Relaxed point defects in In4Al2O9 (Cmcm)

Each is one defect in a periodic cell, named by the atoms that it adds and removes. Nearby atoms may have rearranged, and its site needn't be the most stable one. Unless it was free, the lattice is the bulk crystal's, which may come from another functional.

One O vacancy (Al12In24O53, charge +2), loosely relaxed in r2SCAN:
89
Lattice="-9.9629 0 0 -4.9815 8.6313 0 0 0 -12.1834" pbc="T T T"
In -4.982 2.875 -12.173
In -9.962 5.744 -12.163
In -13.249 5.752 -12.179
In -6.678 5.751 -12.176
O -4.979 4.795 -11.191
O -9.962 7.674 -11.207
O -6.657 1.918 -11.102
O -3.307 1.916 -11.101
O -11.633 4.76 -11.102
O -8.292 4.757 -11.101
O -13.298 7.682 -11.099
O -6.627 7.681 -11.099
O -4.979 8.518 -9.256
O -4.979 2.644 -9.167
O -8.193 2.937 -9.237
O -1.763 2.936 -9.24
O -9.959 5.523 -9.18
O -13.073 5.876 -9.162
O -6.843 5.873 -9.166
Al -6.646 7.685 -9.15
O -6.832 0.114 -9.149
O -3.124 0.113 -9.149
Al -6.644 1.909 -9.148
Al -3.314 1.907 -9.15
Al -11.609 4.794 -9.147
Al -8.309 4.793 -9.147
In -4.977 4.799 -9.138
Al -13.275 7.685 -9.149
In -9.96 7.671 -9.15
In -9.959 1.923 -8.941
O -6.674 1.947 -7.221
O -3.286 1.947 -7.224
O -11.617 4.761 -7.218
O -8.305 4.763 -7.218
O -13.327 7.694 -7.224
O -6.598 7.691 -7.226
O -4.98 4.797 -7.087
O -9.961 7.665 -7.097
O -9.962 1.921 -6.94
In -6.69 0.006 -6.139
In -3.272 0.007 -6.14
In -4.98 2.88 -6.102
In -13.234 5.758 -6.108
In -9.963 5.759 -6.087
In -6.693 5.759 -6.109
In -8.249 2.89 -6.024
In -1.716 2.889 -6.024
In -4.983 8.617 -6.02
O -4.983 0.948 -5.131
O -9.965 3.858 -5.067
O -4.983 6.696 -5.115
O -8.281 0.951 -4.961
O -1.686 0.951 -4.961
O -6.641 3.843 -4.992
O -3.324 3.843 -4.992
O -11.625 6.743 -4.996
O -8.305 6.744 -4.996
Al -8.317 0.961 -3.055
In -4.985 0.952 -3.063
Al -1.654 0.962 -3.056
O -4.985 3.081 -3.084
Al -6.626 3.843 -3.073
Al -3.343 3.842 -3.072
O -13.087 5.642 -3.061
O -6.848 5.641 -3.063
In -4.986 6.681 -3.066
O -9.967 0.214 -3.009
O -8.11 2.767 -2.987
O -1.861 2.766 -2.987
In -9.967 3.836 -3.002
O -9.967 5.964 -3.016
Al -11.632 6.713 -3.043
Al -8.301 6.712 -3.043
O -11.845 8.526 -2.949
O -8.089 8.526 -2.946
O -6.575 3.871 -1.132
O -3.389 3.869 -1.131
O -11.624 6.683 -1.083
O -8.303 6.682 -1.082
O -8.394 1.004 -0.99
O -4.984 0.967 -0.989
O -1.57 1.004 -0.987
O -4.984 6.659 -1.011
O -9.964 3.706 -0.876
In -8.126 2.936 -0.101
In -1.837 2.936 -0.094
In -4.981 8.507 -0.058
In -11.657 8.617 -0.025
In -8.269 8.617 -0.027

One O vacancy (Al12In24O53, charge +1, atomic moments summing to 0.6 μB), loosely relaxed in r2SCAN:
89
Lattice="-9.9629 0 0 -4.9815 8.6313 0 0 0 -12.1834" pbc="T T T"
In -4.981 2.873 -12.168
In -9.962 5.742 -12.165
In -4.982 8.576 -12.158
O -4.98 4.8 -11.198
O -9.962 7.673 -11.204
O -6.651 1.909 -11.09
O -3.311 1.908 -11.089
O -11.627 4.77 -11.097
O -8.298 4.768 -11.096
O -13.278 7.675 -11.086
O -6.648 7.675 -11.083
In -9.96 1.912 -9.202
O -4.979 2.655 -9.168
O -8.121 2.977 -9.166
O -1.835 2.977 -9.168
O -9.96 5.526 -9.172
O -13.08 5.865 -9.156
O -6.838 5.863 -9.156
O -4.978 8.415 -9.184
O -6.829 0.111 -9.133
O -3.127 0.112 -9.131
Al -6.633 1.912 -9.134
Al -3.324 1.911 -9.134
Al -11.616 4.797 -9.135
Al -8.304 4.796 -9.135
In -4.977 4.799 -9.134
Al -13.27 7.668 -9.132
In -9.96 7.67 -9.142
Al -6.65 7.668 -9.133
O -6.635 1.93 -7.204
O -3.326 1.931 -7.205
O -11.617 4.798 -7.204
O -8.307 4.798 -7.203
O -13.295 7.67 -7.206
O -6.629 7.669 -7.206
O -9.962 1.913 -7.114
O -4.979 4.8 -7.074
O -9.962 7.664 -7.082
In -9.963 0.005 -6.102
In -6.689 0.004 -6.119
In -3.275 0.004 -6.12
In -8.266 2.879 -6.119
In -4.982 2.885 -6.073
In -1.697 2.88 -6.119
In -13.236 5.758 -6.083
In -9.964 5.755 -6.07
In -6.689 5.757 -6.084
O -4.983 0.946 -5.108
O -9.964 3.821 -5.1
O -4.983 6.72 -5.108
O -8.301 0.968 -4.992
O -1.666 0.967 -4.994
O -6.661 3.835 -4.993
O -3.305 3.835 -4.993
O -11.622 6.735 -4.979
O -8.307 6.736 -4.98
Al -8.32 0.968 -3.065
Al -1.65 0.968 -3.067
O -4.985 3.094 -3.076
Al -6.638 3.84 -3.064
Al -3.331 3.838 -3.064
O -6.836 5.643 -3.051
In -4.986 6.717 -3.054
O -9.967 0.234 -3.03
In -4.985 0.955 -3.049
O -8.11 2.764 -2.999
O -1.86 2.763 -3.001
In -9.966 3.818 -3.03
O -13.099 5.644 -3.049
O -9.966 5.952 -3.032
Al -11.631 6.711 -3.042
Al -8.302 6.71 -3.043
O -11.846 8.527 -2.98
O -8.088 8.528 -2.978
O -6.603 3.853 -1.112
O -3.361 3.852 -1.112
O -11.618 6.693 -1.094
O -8.31 6.692 -1.094
O -8.369 0.99 -1.017
O -4.984 0.962 -0.987
O -1.596 0.99 -1.014
O -4.984 6.709 -0.992
O -9.964 3.739 -0.914
In -8.177 2.908 -0.045
In -1.785 2.908 -0.04
In -13.246 5.757 -0.002
In -6.681 5.757 0.001
In -11.663 8.62 -0.018
In -8.263 8.619 -0.02

One Al vacancy (Al11In24O54, charge -3), relaxed in r2SCAN:
89
Lattice="-9.9629 0 0 -4.9815 8.6313 0 0 0 -12.1834" pbc="T T T"
In -9.95 0.024 -12.176
In -11.651 8.605 -12.182
In -8.241 2.885 -12.113
In -9.963 5.727 -12.075
In -6.697 5.763 -12.144
O -8.29 4.787 -11.28
O -10.004 1.944 -11.228
O -4.978 4.761 -11.234
O -9.924 7.704 -11.224
O -6.581 1.849 -11.121
O -3.322 1.911 -11.109
O -11.714 4.757 -11.122
O -13.284 7.665 -11.094
O -6.609 7.739 -11.115
O -10.194 5.607 -9.18
O -6.759 0.011 -9.135
O -3.087 0.134 -9.14
Al -6.617 1.814 -9.139
Al -3.32 1.917 -9.138
In -9.916 2.075 -9.138
O -4.978 2.614 -9.144
O -8.05 2.755 -9.139
O -1.889 3.006 -9.133
Al -11.72 4.826 -9.142
In -5.125 4.759 -9.145
O -13.207 5.852 -9.138
O -6.646 6.033 -9.089
In -9.85 7.564 -9.133
Al -13.282 7.671 -9.139
Al -6.556 7.746 -9.135
O -4.926 8.527 -9.144
O -6.578 1.856 -7.157
O -3.328 1.916 -7.167
O -11.69 4.777 -7.162
O -13.289 7.67 -7.185
O -6.609 7.776 -7.154
O -4.966 4.752 -7.052
O -10 1.945 -7.048
O -8.321 4.792 -6.999
O -9.924 7.695 -7.045
In -8.242 2.893 -6.165
In -6.699 5.773 -6.2
In -9.949 0.033 -6.086
In -3.263 0.004 -6.055
In -4.986 2.868 -6.056
In -1.719 2.885 -6.072
In -9.96 5.736 -6.145
In -13.263 5.752 -6.097
In -11.653 8.61 -6.103
O -4.976 0.942 -5.078
O -10.012 3.824 -5.072
O -4.997 6.716 -5.113
O -8.291 0.963 -4.993
O -1.653 0.981 -4.957
O -6.616 3.81 -4.966
O -3.33 3.841 -4.96
O -11.632 6.708 -4.991
O -8.278 6.753 -4.963
O -9.958 0.22 -3.052
O -4.973 3.079 -3.057
Al -6.639 3.816 -3.052
O -9.964 6.003 -3.057
In -5.012 6.702 -3.056
In -4.98 0.944 -3.044
Al -8.305 0.964 -3.046
Al -1.656 0.973 -3.046
O -8.117 2.757 -3.048
O -1.867 2.769 -3.038
Al -3.328 3.833 -3.048
In -9.962 3.851 -3.041
O -6.847 5.622 -3.038
O -13.104 5.65 -3.044
Al -11.624 6.708 -3.044
Al -8.297 6.723 -3.047
O -11.832 8.509 -3.042
O -8.098 8.535 -3.048
O -8.297 0.96 -1.1
O -1.65 0.966 -1.132
O -6.61 3.793 -1.136
O -3.342 3.835 -1.137
O -11.622 6.699 -1.098
O -8.295 6.752 -1.132
O -4.972 0.942 -1.012
O -10.008 3.832 -1.009
O -4.992 6.722 -0.997
In -4.985 2.862 -0.026
In -1.722 2.878 -0.036
In -13.266 5.75 -0.01
In -8.242 8.627 -0.029

One Al vacancy (Al11In24O54, charge -2, atomic moments summing to 0.9 μB), loosely relaxed in r2SCAN:
89
Lattice="-9.9629 0 0 -4.9815 8.6313 0 0 0 -12.1834" pbc="T T T"
In -9.95 0.022 -12.163
In -6.695 5.756 -12.181
In -11.65 8.608 -12.177
In -8.244 2.882 -12.15
In -9.959 5.731 -12.103
O -8.285 4.784 -11.282
O -9.986 1.944 -11.222
O -4.99 4.774 -11.227
O -9.931 7.691 -11.219
O -6.606 1.859 -11.107
O -3.32 1.912 -11.104
O -11.695 4.774 -11.108
O -13.28 7.665 -11.09
O -6.607 7.711 -11.104
O -10.149 5.557 -9.179
O -6.758 0.019 -9.131
O -3.097 0.132 -9.141
Al -6.606 1.825 -9.138
Al -3.321 1.915 -9.138
In -9.908 2.082 -9.139
O -4.975 2.624 -9.146
O -8.036 2.815 -9.138
O -1.884 2.998 -9.13
Al -11.721 4.812 -9.138
In -5.137 4.766 -9.145
O -13.206 5.85 -9.133
O -6.714 6.02 -9.099
In -9.851 7.547 -9.133
Al -13.281 7.672 -9.139
Al -6.569 7.756 -9.139
O -4.929 8.525 -9.148
O -6.602 1.869 -7.169
O -3.329 1.916 -7.172
O -11.672 4.794 -7.172
O -13.289 7.673 -7.189
O -6.605 7.743 -7.17
O -9.982 1.944 -7.055
O -4.981 4.765 -7.058
O -8.32 4.794 -6.999
O -9.928 7.682 -7.049
In -6.695 5.768 -6.157
In -9.951 0.029 -6.095
In -3.263 0.003 -6.077
In -8.246 2.889 -6.127
In -4.987 2.871 -6.075
In -1.714 2.886 -6.095
In -9.963 5.743 -6.11
In -13.263 5.752 -6.109
In -11.653 8.613 -6.114
O -4.979 0.946 -5.088
O -10.003 3.82 -5.077
O -4.993 6.719 -5.109
O -8.288 0.961 -4.993
O -1.655 0.976 -4.971
O -6.619 3.822 -4.968
O -3.328 3.841 -4.973
O -11.637 6.71 -4.991
O -8.282 6.749 -4.966
O -9.96 0.224 -3.055
O -4.976 3.084 -3.061
Al -6.639 3.824 -3.05
O -9.966 5.995 -3.063
In -5 6.709 -3.051
In -4.983 0.947 -3.046
Al -8.303 0.96 -3.046
Al -1.657 0.968 -3.046
O -8.114 2.759 -3.048
O -1.867 2.766 -3.038
In -9.965 3.845 -3.044
Al -3.328 3.834 -3.049
O -13.101 5.646 -3.041
O -6.842 5.632 -3.031
Al -11.627 6.708 -3.043
Al -8.301 6.721 -3.045
O -11.829 8.509 -3.039
O -8.103 8.532 -3.049
O -8.296 0.957 -1.101
O -1.651 0.961 -1.12
O -6.609 3.799 -1.134
O -3.34 3.833 -1.125
O -11.62 6.697 -1.097
O -8.306 6.748 -1.128
O -4.974 0.948 -1.005
O -9.999 3.829 -1.01
O -4.987 6.726 -0.993
In -4.985 2.864 -0.002
In -1.716 2.879 -0.016
In -13.263 5.747 -0.001
In -8.245 8.625 -0.008

One In vacancy (Al12In23O54, charge -3), loosely relaxed in r2SCAN:
89
Lattice="-9.9629 0 0 -4.9815 8.6313 0 0 0 -12.1834" pbc="T T T"
In -9.961 0.035 -12.02
In -8.3 2.854 -12.032
In -1.659 2.854 -12.036
O -9.96 1.926 -11.174
O -4.979 4.804 -11.206
O -9.959 7.679 -11.227
O -6.598 1.874 -11.109
O -3.357 1.876 -11.108
O -11.599 4.844 -11.11
O -8.324 4.847 -11.111
O -13.222 7.647 -11.11
O -6.698 7.649 -11.11
O -4.977 8.131 -9.159
O -6.814 0.101 -9.136
O -3.136 0.104 -9.136
Al -6.639 1.923 -9.139
Al -3.313 1.924 -9.141
O -4.976 2.639 -9.141
O -7.859 3.131 -9.143
O -2.086 3.126 -9.134
Al -11.619 4.79 -9.14
Al -8.301 4.791 -9.14
In -4.978 4.8 -9.14
O -9.96 5.556 -9.141
O -13.067 5.873 -9.137
O -6.851 5.874 -9.138
Al -13.285 7.669 -9.139
In -9.956 7.677 -9.142
Al -6.632 7.67 -9.139
O -6.598 1.879 -7.171
O -3.36 1.878 -7.169
O -11.596 4.849 -7.167
O -8.325 4.847 -7.168
O -13.236 7.653 -7.171
O -6.684 7.654 -7.171
O -9.958 1.921 -7.1
O -4.979 4.803 -7.074
O -9.959 7.677 -7.056
In -1.658 2.857 -6.251
In -9.961 0.042 -6.228
In -8.3 2.856 -6.243
In -6.689 0.003 -6.069
In -3.269 0.003 -6.067
In -4.979 2.879 -6.091
In -13.236 5.753 -6.085
In -9.961 5.759 -6.058
In -6.688 5.753 -6.086
O -4.981 0.957 -5.083
O -9.964 3.844 -5.096
O -4.982 6.741 -5.113
O -8.288 0.954 -4.988
O -1.673 0.956 -4.988
O -6.661 3.828 -5.008
O -3.303 3.829 -5.008
O -11.625 6.716 -4.96
O -8.301 6.716 -4.96
O -9.964 0.249 -3.052
O -9.964 5.968 -3.054
Al -8.303 0.964 -3.045
In -4.984 0.961 -3.05
Al -1.662 0.964 -3.046
O -8.098 2.76 -3.047
O -1.871 2.758 -3.046
O -4.983 3.116 -3.05
In -9.966 3.804 -3.048
Al -6.652 3.832 -3.047
Al -3.314 3.833 -3.049
O -13.107 5.642 -3.046
O -6.825 5.639 -3.047
Al -11.623 6.707 -3.049
Al -8.305 6.707 -3.049
In -4.984 6.753 -3.045
O -11.819 8.514 -3.044
O -8.112 8.516 -3.045
O -8.295 0.953 -1.104
O -1.667 0.953 -1.105
O -6.659 3.827 -1.087
O -3.305 3.827 -1.088
O -11.62 6.71 -1.138
O -8.305 6.711 -1.139
O -4.981 0.96 -1.016
O -9.964 3.844 -0.999
O -4.982 6.744 -0.978
In -6.689 0.001 -0.036
In -3.271 0.002 -0.038
In -4.98 2.878 0
In -13.235 5.751 -0.014
In -9.962 5.757 -0.032
In -6.689 5.752 -0.013

One In vacancy (Al12In23O54, charge -2, atomic moments summing to 0.9 μB), relaxed in r2SCAN:
89
Lattice="-9.9629 0 0 -4.9815 8.6313 0 0 0 -12.1834" pbc="T T T"
In -9.961 0.045 -12.077
In -8.303 2.852 -12.069
In -1.656 2.851 -12.078
O -9.962 1.922 -11.182
O -4.978 4.803 -11.203
O -9.959 7.678 -11.222
O -6.611 1.887 -11.097
O -3.341 1.889 -11.095
O -11.604 4.825 -11.097
O -8.318 4.83 -11.098
O -13.247 7.658 -11.096
O -6.672 7.659 -11.095
O -6.809 0.098 -9.137
O -3.144 0.101 -9.138
Al -6.631 1.913 -9.139
Al -3.326 1.911 -9.14
O -4.978 2.64 -9.141
O -7.875 3.123 -9.143
O -2.082 3.123 -9.136
Al -11.615 4.806 -9.141
Al -8.305 4.804 -9.139
In -4.979 4.799 -9.14
O -9.961 5.56 -9.141
O -13.069 5.874 -9.139
O -6.849 5.873 -9.138
Al -13.268 7.668 -9.139
In -9.958 7.676 -9.141
Al -6.651 7.667 -9.137
O -4.978 8.146 -9.146
O -6.611 1.892 -7.183
O -3.343 1.891 -7.184
O -11.602 4.829 -7.182
O -8.319 4.829 -7.181
O -13.253 7.66 -7.184
O -6.667 7.662 -7.183
O -9.958 1.922 -7.096
O -4.978 4.802 -7.076
O -9.959 7.677 -7.059
In -9.96 0.048 -6.191
In -8.302 2.853 -6.204
In -1.655 2.853 -6.208
In -6.689 0.004 -6.078
In -3.27 0.003 -6.074
In -4.979 2.881 -6.091
In -13.239 5.751 -6.087
In -9.961 5.757 -6.069
In -6.684 5.751 -6.089
O -4.981 0.96 -5.093
O -9.964 3.852 -5.095
O -4.982 6.742 -5.115
O -8.283 0.95 -4.985
O -1.677 0.952 -4.986
O -6.661 3.827 -5.008
O -3.3 3.827 -5.009
O -11.626 6.714 -4.974
O -8.299 6.714 -4.974
O -9.963 0.247 -3.051
O -9.963 5.975 -3.05
Al -8.299 0.962 -3.047
In -4.983 0.963 -3.049
Al -1.664 0.962 -3.048
O -8.102 2.76 -3.048
O -1.866 2.758 -3.046
O -4.982 3.114 -3.05
In -9.965 3.812 -3.047
Al -6.651 3.832 -3.047
Al -3.314 3.832 -3.048
O -13.103 5.641 -3.047
O -6.828 5.639 -3.047
Al -11.624 6.707 -3.048
Al -8.303 6.708 -3.048
In -4.984 6.745 -3.047
O -11.814 8.512 -3.044
O -8.116 8.515 -3.047
O -1.674 0.949 -1.111
O -8.287 0.951 -1.109
O -6.661 3.825 -1.087
O -3.302 3.826 -1.087
O -11.623 6.71 -1.122
O -8.301 6.712 -1.123
O -4.98 0.962 -1.004
O -9.963 3.851 -1
O -4.982 6.742 -0.979
In -6.689 0.002 -0.025
In -3.27 0.001 -0.026
In -4.98 2.881 -0.001
In -13.238 5.75 -0.009
In -6.685 5.75 -0.009
In -9.961 5.755 -0.022

One interstitial O atom (Al12In24O55, charge -2), loosely relaxed in r2SCAN:
91
Lattice="-9.9629 0 0 -4.9815 8.6313 0 0 0 -12.1834" pbc="T T T"
In -4.966 2.87 -12.047
In -13.239 5.734 -12.041
O -3.241 1.815 -11.169
O -9.943 1.913 -11.233
O -11.495 4.775 -11.167
O -5.114 4.861 -11.248
O -9.997 7.694 -11.243
O -6.709 1.876 -11.146
O -8.308 4.816 -11.121
O -13.292 7.743 -11.14
O -6.659 7.651 -11.114
O -3.263 3.807 -9.68
Al -3.287 2.076 -9.198
O -5.092 2.431 -9.189
O -8.07 3.029 -9.18
Al -11.74 4.691 -9.198
Al -8.33 4.822 -9.166
In -4.929 4.767 -9.156
O -12.949 6.078 -9.183
In -9.986 7.694 -9.181
Al -6.675 7.684 -9.16
O -4.996 8.364 -9.18
O -6.884 0.14 -9.092
O -3.135 0.14 -9.14
In -9.774 1.816 -9.136
Al -6.691 1.897 -9.13
O -9.991 5.534 -9.137
O -6.849 5.875 -9.104
Al -13.293 7.728 -9.121
O -11.457 2.78 -8.807
O -6.675 1.944 -7.152
O -3.389 1.944 -7.206
O -11.674 4.841 -7.206
O -8.329 4.782 -7.197
O -6.637 7.703 -7.188
O -4.999 4.815 -7.087
O -13.333 7.697 -7.145
O -9.977 7.693 -7.105
O -9.789 1.829 -7.013
In -1.665 2.863 -6.347
In -9.99 5.76 -6.161
In -6.708 5.771 -6.17
In -6.697 0.011 -6.132
In -3.291 0.03 -6.148
In -4.98 2.896 -6.09
In -13.249 5.753 -6.081
In -8.242 2.884 -6.016
In -4.98 8.628 -5.997
O -10.008 3.84 -5.153
O -4.993 0.956 -5.113
O -5.015 6.684 -5.095
O -1.689 1.005 -5.026
O -3.292 3.82 -5.023
O -6.639 3.886 -4.99
O -11.619 6.738 -4.996
O -8.319 6.717 -5.024
O -8.247 0.934 -4.94
O -9.977 0.217 -3.134
Al -8.304 0.959 -3.061
In -4.985 0.981 -3.06
Al -1.672 0.963 -3.089
O -8.124 2.781 -3.111
O -4.987 3.122 -3.096
In -9.994 3.832 -3.104
Al -3.331 3.839 -3.067
O -13.091 5.635 -3.099
O -9.974 5.977 -3.065
Al -11.632 6.711 -3.055
Al -8.321 6.721 -3.104
O -8.122 8.524 -3.087
O -1.882 2.762 -3.01
Al -6.651 3.846 -3.049
O -6.858 5.652 -3.028
In -4.983 6.7 -3.044
O -11.805 8.515 -3
O -1.639 0.925 -1.161
O -8.344 0.977 -1.174
O -9.944 3.824 -1.055
O -6.646 3.809 -1.138
O -3.357 3.856 -1.081
O -11.657 6.685 -1.122
O -8.332 6.734 -1.15
O -4.982 0.991 -1.008
O -4.962 6.72 -1.007
In -6.709 0.002 -0.105
In -1.696 2.872 -0.057
In -6.712 5.758 -0.086
In -0.014 -0.001 -0.016
In -8.267 2.884 -0.035
In -9.959 5.762 -0.047
In -8.259 8.614 -0.035

One interstitial O atom (Al12In24O55, charge -1, atomic moments summing to 0.9 μB), loosely relaxed in r2SCAN:
91
Lattice="-9.9629 0 0 -4.9815 8.6313 0 0 0 -12.1834" pbc="T T T"
In -4.977 2.859 -12.112
In -13.229 5.753 -12.113
O -9.957 1.922 -11.236
O -5.013 4.811 -11.208
O -9.991 7.69 -11.241
O -3.272 1.826 -11.144
O -6.707 1.884 -11.141
O -11.522 4.799 -11.144
O -8.308 4.809 -11.115
O -13.292 7.735 -11.135
O -6.66 7.657 -11.107
O -3.092 3.707 -9.515
In -9.774 1.816 -9.17
Al -3.356 1.968 -9.158
O -5.1 2.522 -9.199
O -8.081 3.027 -9.173
Al -11.68 4.805 -9.159
Al -8.312 4.821 -9.162
O -13.032 6.038 -9.188
In -9.991 7.694 -9.177
Al -6.665 7.671 -9.155
O -5 8.375 -9.181
O -6.879 0.137 -9.118
O -3.145 0.118 -9.14
Al -6.693 1.907 -9.148
In -4.905 4.755 -9.14
O -9.975 5.551 -9.143
O -6.822 5.861 -9.134
Al -13.302 7.726 -9.14
O -11.478 2.797 -8.787
O -6.674 1.933 -7.175
O -3.399 1.921 -7.213
O -8.322 4.798 -7.207
O -11.658 4.864 -7.212
O -13.324 7.702 -7.168
O -6.644 7.69 -7.199
O -9.849 1.856 -7.068
O -4.988 4.806 -7.085
O -9.984 7.693 -7.106
In -1.694 2.878 -6.29
In -6.705 0.016 -6.126
In -3.295 0.019 -6.134
In -8.257 2.887 -6.068
In -4.992 2.89 -6.085
In -13.251 5.765 -6.081
In -9.984 5.768 -6.138
In -6.7 5.765 -6.147
In -0.006 0.004 -6.036
O -10.003 3.835 -5.156
O -5 0.954 -5.117
O -5.011 6.699 -5.105
O -8.284 0.963 -4.966
O -1.686 1.001 -5.033
O -3.293 3.822 -5.03
O -6.652 3.867 -5.001
O -11.623 6.74 -5
O -8.318 6.72 -5.022
O -9.982 0.215 -3.115
Al -8.314 0.964 -3.066
In -4.991 0.971 -3.068
Al -1.675 0.965 -3.086
O -8.121 2.782 -3.078
O -4.988 3.115 -3.101
In -9.99 3.834 -3.101
Al -6.648 3.847 -3.058
Al -3.328 3.836 -3.073
O -13.097 5.637 -3.099
O -6.854 5.648 -3.053
O -9.973 5.979 -3.066
Al -11.635 6.715 -3.066
Al -8.316 6.717 -3.088
O -8.121 8.522 -3.079
O -1.874 2.764 -3.028
In -4.991 6.701 -3.049
O -11.822 8.521 -3.027
O -8.344 0.971 -1.162
O -1.647 0.94 -1.149
O -6.626 3.829 -1.123
O -3.349 3.851 -1.099
O -11.649 6.699 -1.133
O -8.307 6.718 -1.138
O -4.989 0.977 -1.017
O -9.957 3.83 -1.044
O -4.973 6.702 -1
In -6.709 0.003 -0.086
In -8.267 2.886 -0.054
In -9.956 5.762 -0.051
In -1.708 2.878 -0.045
In -6.686 5.748 -0.02
In -8.26 8.617 -0.044
In -4.997 8.629 -0.026

One interstitial Al atom (Al13In24O54, charge +3), loosely relaxed in r2SCAN:
91
Lattice="-9.9629 0 0 -4.9815 8.6313 0 0 0 -12.1834" pbc="T T T"
In -6.69 0.011 -12.161
In -3.275 0.011 -12.162
In -4.983 2.877 -12.143
In -13.249 5.756 -12.136
In -6.682 5.754 -12.133
In -4.984 8.6 -12.136
O -8.471 4.749 -11.313
O -11.457 4.75 -11.323
O -9.961 7.563 -11.256
O -4.981 4.812 -11.152
O -6.694 1.945 -11.119
O -3.266 1.945 -11.122
O -9.96 2.322 -11.087
O -13.284 7.67 -11.061
O -6.642 7.668 -11.061
Al -9.968 4.098 -10.698
O -6.823 0.117 -9.159
O -3.132 0.12 -9.161
Al -6.645 1.933 -9.178
Al -3.312 1.933 -9.179
O -4.979 2.654 -9.195
O -9.964 5.149 -9.185
O -13.021 5.833 -9.18
O -6.898 5.832 -9.179
In -9.959 7.681 -9.223
O -4.98 8.37 -9.172
O -8.138 3.031 -9.129
O -1.815 3.033 -9.132
In -4.979 4.791 -9.099
Al -13.258 7.65 -9.124
Al -6.664 7.65 -9.124
In -9.958 1.803 -9.037
Al -11.704 4.759 -8.753
Al -8.22 4.758 -8.761
O -6.657 1.939 -7.24
O -3.301 1.939 -7.241
O -13.287 7.638 -7.201
O -9.96 7.556 -7.186
O -6.636 7.638 -7.202
O -4.981 4.816 -7.051
O -9.962 1.916 -7.018
O -11.633 4.817 -7.015
O -8.294 4.818 -7.02
In -6.678 -0.001 -6.179
In -3.285 0 -6.178
In -4.981 2.856 -6.118
In -4.982 8.621 -6.053
In -8.237 2.834 -6.037
In -1.726 2.834 -6.035
In -9.964 5.788 -5.958
In -6.662 5.761 -5.95
In -13.268 5.761 -5.945
O -4.983 0.912 -5.18
O -9.964 3.819 -5.106
O -4.986 6.739 -5.059
O -8.282 0.946 -4.995
O -1.684 0.947 -4.994
O -6.634 3.796 -4.981
O -3.332 3.794 -4.98
O -11.599 6.765 -4.97
O -8.33 6.766 -4.97
O -9.966 0.227 -3.088
Al -8.307 0.937 -3.079
Al -1.662 0.937 -3.079
In -4.986 0.955 -3.08
O -4.984 3.063 -3.072
In -9.964 3.795 -3.108
Al -6.608 3.84 -3.072
Al -3.361 3.84 -3.071
O -13.108 5.647 -3.138
O -6.83 5.644 -3.137
Al -11.671 6.757 -3.085
Al -8.262 6.758 -3.085
O -8.08 2.745 -2.96
O -1.889 2.746 -2.958
In -4.988 6.721 -2.987
O -11.815 8.552 -3.039
O -8.121 8.555 -3.038
O -9.966 6.006 -2.938
O -11.763 6.78 -1.161
O -8.169 6.779 -1.161
O -8.371 0.892 -1.083
O -1.597 0.891 -1.084
O -9.963 3.798 -1.09
O -6.557 3.911 -1.132
O -3.413 3.911 -1.133
O -4.985 0.949 -0.974
O -4.986 6.701 -0.947
In -9.965 5.915 -0.553
In -8.16 2.834 -0.323
In -1.805 2.836 -0.328

One interstitial In atom (Al12In25O54, charge +3), relaxed in r2SCAN:
91
Lattice="-9.9629 0 0 -4.9815 8.6313 0 0 0 -12.1834" pbc="T T T"
In -6.684 0.005 -12.154
In -3.28 0.004 -12.159
In -4.983 2.892 -12.109
In -4.982 8.606 -12.127
O -8.363 4.779 -11.454
O -11.558 4.778 -11.426
O -4.981 4.837 -11.159
O -9.96 7.58 -11.247
O -9.962 1.862 -11.09
O -6.726 1.975 -11.121
O -3.24 1.97 -11.119
O -6.665 7.649 -11.061
O -13.259 7.65 -11.059
In -9.95 3.862 -10.606
O -6.841 0.144 -9.162
O -3.115 0.143 -9.158
Al -6.669 1.964 -9.194
Al -3.294 1.962 -9.193
O -4.981 2.667 -9.227
In -9.96 7.704 -9.206
O -11.683 3.074 -9.148
O -8.239 3.083 -9.148
In -4.982 4.813 -9.112
O -9.958 5.379 -9.067
O -13.009 5.82 -9.137
O -6.918 5.817 -9.139
Al -13.234 7.617 -9.131
Al -6.69 7.615 -9.13
O -4.982 8.209 -9.134
In -9.965 1.618 -8.985
Al -11.669 4.812 -8.687
Al -8.254 4.814 -8.668
O -6.685 1.991 -7.27
O -3.281 1.99 -7.271
O -9.962 7.6 -7.157
O -6.658 7.65 -7.182
O -13.267 7.654 -7.186
O -4.985 4.84 -7.059
O -9.962 1.899 -7.003
O -11.618 4.817 -6.962
O -8.306 4.817 -6.948
In -6.671 0.023 -6.177
In -3.295 0.024 -6.176
In -4.983 2.886 -6.129
In -8.242 2.839 -6.008
In -1.724 2.842 -6.014
In -13.265 5.78 -5.951
In -4.983 8.619 -6.022
In -9.966 5.809 -5.911
In -6.662 5.781 -5.936
O -4.985 0.955 -5.195
O -9.967 3.806 -5.086
O -4.98 6.741 -5.057
O -8.272 0.955 -4.991
O -1.696 0.957 -4.994
O -6.633 3.811 -4.985
O -3.333 3.816 -4.989
O -11.604 6.779 -4.962
O -8.331 6.783 -4.96
O -9.967 0.242 -3.115
Al -8.294 0.93 -3.081
Al -1.676 0.933 -3.081
In -4.986 0.97 -3.076
O -4.982 3.06 -3.131
In -9.969 3.786 -3.084
Al -6.59 3.854 -3.093
Al -3.376 3.854 -3.092
O -13.108 5.659 -3.132
O -6.825 5.66 -3.139
Al -11.66 6.759 -3.08
Al -8.273 6.762 -3.08
O -11.792 8.557 -3.067
O -8.143 8.563 -3.067
O -8.072 2.755 -2.952
O -1.901 2.753 -2.955
In -4.983 6.739 -2.994
O -9.966 5.965 -2.949
O -6.492 3.916 -1.18
O -3.468 3.914 -1.174
O -11.732 6.796 -1.181
O -8.195 6.8 -1.187
O -8.338 0.858 -1.128
O -1.629 0.86 -1.127
O -4.986 0.977 -0.96
O -9.97 3.701 -1.045
O -4.981 6.735 -0.965
In -9.962 5.889 -0.506
In -8.096 2.815 -0.438
In -1.867 2.814 -0.421
In -13.266 5.776 -0.007
In -6.656 5.778 -0.011
